Relaxed point defects in Pb2BrCl3 (C2/m)

Each is one defect in a periodic cell, named by the atoms that it adds and removes. Nearby atoms may have rearranged, and its site needn't be the most stable one. Unless it was free, the lattice is the bulk crystal's, which may come from another functional.

Se in place of one Cl atom (Br8Cl23Pb16Se, charge -1), relaxed in r2SCAN+rVV10:
48
Lattice="-8.6334 -6.589 -0.3441 2.3805 -6.589 10.3375 -6.2529 4.3927 9.9934" pbc="T T T"
Pb -2.803 -2.206 0.988
Br -3.504 -0.131 3.054
Br -3.465 -3.946 3.274
Se -6.042 -6.586 3.744
Pb -8.888 -6.591 3.792
Cl -6.414 -2.203 3.872
Pb -5.744 -8.713 5.637
Pb -5.74 -4.47 5.648
Pb -5.718 -0.024 5.686
Cl -8.558 -8.721 5.753
Cl -8.52 -4.431 5.755
Br -2.701 0.083 6.734
Br -2.717 -4.574 6.867
Cl -5.965 2.191 7.599
Cl -6.049 -6.596 7.698
Cl -5.845 -1.987 7.738
Pb -11.934 -4.42 8.484
Pb -3.172 -2.181 8.713
Pb -3.412 -6.589 8.978
Cl -8.975 -8.936 9.207
Cl -0.59 -6.449 9.532
Cl -9.26 -4.073 9.492
Cl -9.127 -0.353 9.559
Cl -12.474 -2.103 10.144
Cl -3.269 -8.948 10.722
Cl -3.523 -4.233 10.7
Cl -3.216 -0.082 10.698
Pb -9.006 -6.594 10.958
Pb -0.712 -4.384 11.524
Pb -9.933 -2.19 11.675
Cl -6.612 -10.879 12.261
Cl -6.425 2.094 12.281
Cl -6.415 -6.611 12.352
Cl -7.017 -2.203 12.45
Br -9.764 -8.638 13.054
Br -9.679 -4.849 13.262
Cl -3.933 -4.383 14.171
Cl -4.032 -0.009 14.184
Pb -6.77 -8.79 14.293
Pb -6.728 -4.405 14.332
Pb -6.79 0.012 14.337
Pb -3.326 -2.162 16.001
Cl -6.078 -2.212 16.126
Cl -6.16 -6.597 16.188
Br -8.938 -8.923 16.754
Br -8.967 -4.169 16.821
Cl -12.083 -6.758 17.71
Pb -9.39 -6.611 18.685

Se in place of one Cl atom (Br8Cl23Pb16Se, charge +1), relaxed in r2SCAN+rVV10:
48
Lattice="-8.6334 -6.589 -0.3441 2.3805 -6.589 10.3375 -6.2529 4.3927 9.9934" pbc="T T T"
Pb -3.657 -2.178 1.643
Cl -0.878 -2.441 2.54
Br -4.535 -5.175 2.922
Pb -9.241 -6.425 3.523
Se -6.206 -6.466 4.135
Cl -6.25 -2.468 4.222
Cl -7.973 -8.029 5.593
Cl -9.131 -4.383 5.552
Pb -5.3 -8.903 5.727
Pb -5.675 -0.016 5.73
Pb -6.329 -4.499 6.446
Br -3.272 -4.28 6.502
Br -2.685 -0.552 6.519
Cl -5.475 2.166 7.642
Cl -6.088 -10.907 7.687
Pb -11.267 -4.499 7.844
Cl -5.578 -6.935 7.934
Cl -6.08 -1.782 7.926
Pb -2.835 -6.614 8.625
Cl -9.127 -8.843 8.884
Pb -3.364 -2.184 8.872
Cl -8.472 -4.464 9.001
Cl -9.406 0.229 9.601
Cl -11.771 -2.735 10.018
Cl -0.246 -7.121 10.067
Cl -11.667 -6.357 10.051
Cl -3.721 -8.462 10.579
Cl -3.189 -4.584 10.615
Pb -8.924 -6.666 10.866
Pb -9.095 -2.34 10.918
Pb -0.399 -4.346 11.206
Cl -6.333 -10.798 12.108
Cl -6.369 -6.406 12.389
Cl -6.853 -1.817 12.794
Br -9.648 -8.793 12.871
Br -9.666 -4.546 12.904
Br -1.216 -6.106 13.505
Pb -6.68 -8.628 14.141
Cl -4.048 -4.204 14.232
Cl -3.998 0.013 14.25
Pb -6.763 -4.345 14.419
Pb -6.685 0.176 14.709
Cl -6.066 -6.594 16.118
Pb -3.423 -2.192 16.147
Cl -6.252 -2.173 16.436
Br -9.071 -8.362 16.701
Br -8.8 -4.723 16.99
Pb -9.771 -6.676 19.09

Se in place of one Cl atom (Br8Cl23Pb16Se, charge +3), loosely relaxed in r2SCAN+rVV10:
48
Lattice="-8.6334 -6.589 -0.3441 2.3805 -6.589 10.3375 -6.2529 4.3927 9.9934" pbc="T T T"
Pb -3.42 -2.137 1.343
Se -6.167 -4.682 2.373
Cl -0.688 -2.27 2.371
Br -3.659 -4.768 3.24
Br -3.437 0.302 3.217
Cl -6.299 -2.407 3.622
Pb -9.329 -6.657 3.904
Cl -8.356 -8.65 5.636
Cl -8.538 -4.522 5.722
Pb -5.689 0.001 5.652
Pb -5.56 -8.965 5.835
Pb -5.728 -4.346 5.957
Br -2.697 -3.949 6.653
Br -2.688 -0.071 6.921
Cl -5.469 -6.621 7.586
Cl -5.904 1.963 7.597
Cl -6.101 -10.966 7.659
Cl -6.073 -2.24 7.664
Pb -2.611 -6.625 8.33
Pb -11.868 -4.541 8.46
Pb -3.394 -2.227 9.011
Cl -9.279 -8.511 9.375
Cl -9.141 -4.698 9.445
Cl -9.391 0.147 9.434
Cl -0.097 -6.932 9.814
Cl -3.617 -8.337 10.308
Cl -3.024 -4.727 10.529
Cl -3.791 0.059 10.703
Pb -8.923 -2.33 11.024
Cl -12.208 -2.276 11.081
Pb -0.409 -4.356 11.207
Pb -9.699 -6.616 11.522
Cl -6.148 -11.041 12.142
Cl -6.496 -2.262 12.382
Cl -6.944 -6.639 12.489
Br -9.726 -9.175 13.225
Br -9.843 -4.077 13.272
Cl -12.454 -6.721 13.89
Cl -4.051 -4.432 14.22
Pb -6.82 -4.456 14.345
Pb -6.607 0.007 14.329
Pb -6.92 -8.76 14.489
Pb -3.394 -2.325 16.101
Cl -6.054 -6.716 16.164
Cl -6.266 -2.2 16.227
Br -8.941 -4.917 16.847
Br -9.026 -8.701 16.959
Pb -9.762 -6.547 19.113

Se in place of one Cl atom (Br8Cl23Pb16Se, atomic moments summing to 0.7 μB), loosely relaxed in r2SCAN+rVV10:
48
Lattice="-8.6334 -6.589 -0.3441 2.3805 -6.589 10.3375 -6.2529 4.3927 9.9934" pbc="T T T"
Pb -3.266 -2.197 1.295
Cl -0.49 -2.134 2.298
Br -3.491 0.227 3.12
Br -3.425 -4.591 3.173
Cl -6.288 -2.189 3.804
Pb -9.137 -6.595 3.946
Cl -6.385 -6.543 3.866
Pb -5.692 -0.018 5.619
Cl -8.421 -8.825 5.736
Pb -5.669 -8.689 5.767
Pb -5.727 -4.45 5.787
Cl -8.582 -4.413 5.875
Br -2.703 -0.376 6.741
Br -2.683 -4.305 6.882
Cl -6.009 -10.974 7.59
Cl -6.044 -2.184 7.622
Cl -5.599 2.215 7.572
Se -5.982 -6.583 7.82
Pb -11.456 -4.422 8.157
Pb -3.308 -6.587 8.786
Pb -3.453 -2.208 8.939
Cl -9.275 0.184 9.286
Cl -9.324 -8.493 9.435
Cl -0.61 -6.802 9.544
Cl -8.858 -4.765 9.545
Cl -11.804 -2.477 10.245
Cl -3.745 0.305 10.427
Cl -3.663 -8.591 10.687
Cl -3.268 -4.584 10.735
Pb -9.012 -2.207 11.006
Pb -0.425 -4.393 11.315
Pb -9.797 -6.563 11.537
Cl -6.453 -10.999 12.329
Cl -6.399 -2.248 12.312
Cl -6.947 -6.589 12.395
Br -9.701 -9.198 13.217
Br -9.734 -4.001 13.246
Cl -12.423 -6.598 13.71
Cl -4.024 -4.412 14.187
Pb -6.615 0 14.187
Pb -6.697 -8.782 14.29
Pb -6.775 -4.382 14.347
Pb -3.312 -2.189 15.963
Cl -6.063 -6.59 16.119
Cl -6.119 -2.132 16.093
Br -8.979 -8.413 16.736
Br -8.939 -4.501 16.938
Pb -9.69 -6.613 18.965

Se in place of one Cl atom (Br8Cl23Pb16Se, charge +2, atomic moments summing to 0.7 μB), relaxed in r2SCAN+rVV10:
48
Lattice="-8.6334 -6.589 -0.3441 2.3805 -6.589 10.3375 -6.2529 4.3927 9.9934" pbc="T T T"
Pb -2.551 -2.118 0.744
Br -3.309 -4.171 2.788
Br -3.246 -0.376 3.222
Cl -6.41 -1.816 3.564
Se -5.991 -6.62 3.725
Pb -9.117 -6.576 3.936
Pb -5.501 -3.906 5.267
Pb -5.715 0.091 5.624
Cl -8.289 -4.202 5.661
Pb -5.83 -9.304 5.817
Cl -0.019 -2.302 6.141
Cl -5.919 -6.538 6.392
Br -2.723 -4.628 6.477
Br -2.7 0.537 6.835
Br -11.459 -2.185 6.981
Cl -5.513 -2.126 7.497
Cl -6.131 -11.212 7.814
Cl -6.165 2.075 7.76
Pb -2.744 -2.175 8.433
Pb -3.209 -6.491 8.77
Pb -12.195 -4.524 8.763
Cl -9.261 -0.122 9.142
Cl -0.588 -6.176 9.48
Cl -9.433 -4.713 9.593
Cl -8.982 -8.639 9.875
Cl -3.527 -4.148 10.334
Cl -3.743 -0.461 10.427
Cl -2.964 -8.524 10.756
Pb -9.007 -2.229 11.066
Cl -12.157 -2.201 11.395
Pb -9.861 -6.649 11.649
Pb -0.906 -4.389 11.77
Cl -6.495 -2.281 12.237
Cl -6.768 -11.031 12.332
Cl -7.066 -6.525 12.276
Cl -6.297 2.23 12.381
Br -9.775 -3.878 13.58
Br -9.754 -8.998 13.653
Cl -3.944 -4.424 14.036
Cl -3.87 -0.216 14.1
Pb -6.705 -4.438 14.231
Pb -6.737 -0.056 14.186
Pb -6.758 -8.706 14.312
Cl -6.11 -6.548 16.125
Cl -6.181 -2.287 16.061
Pb -3.406 -2.374 16.206
Br -9.15 -4.757 17.048
Pb -9.708 -6.56 19.185
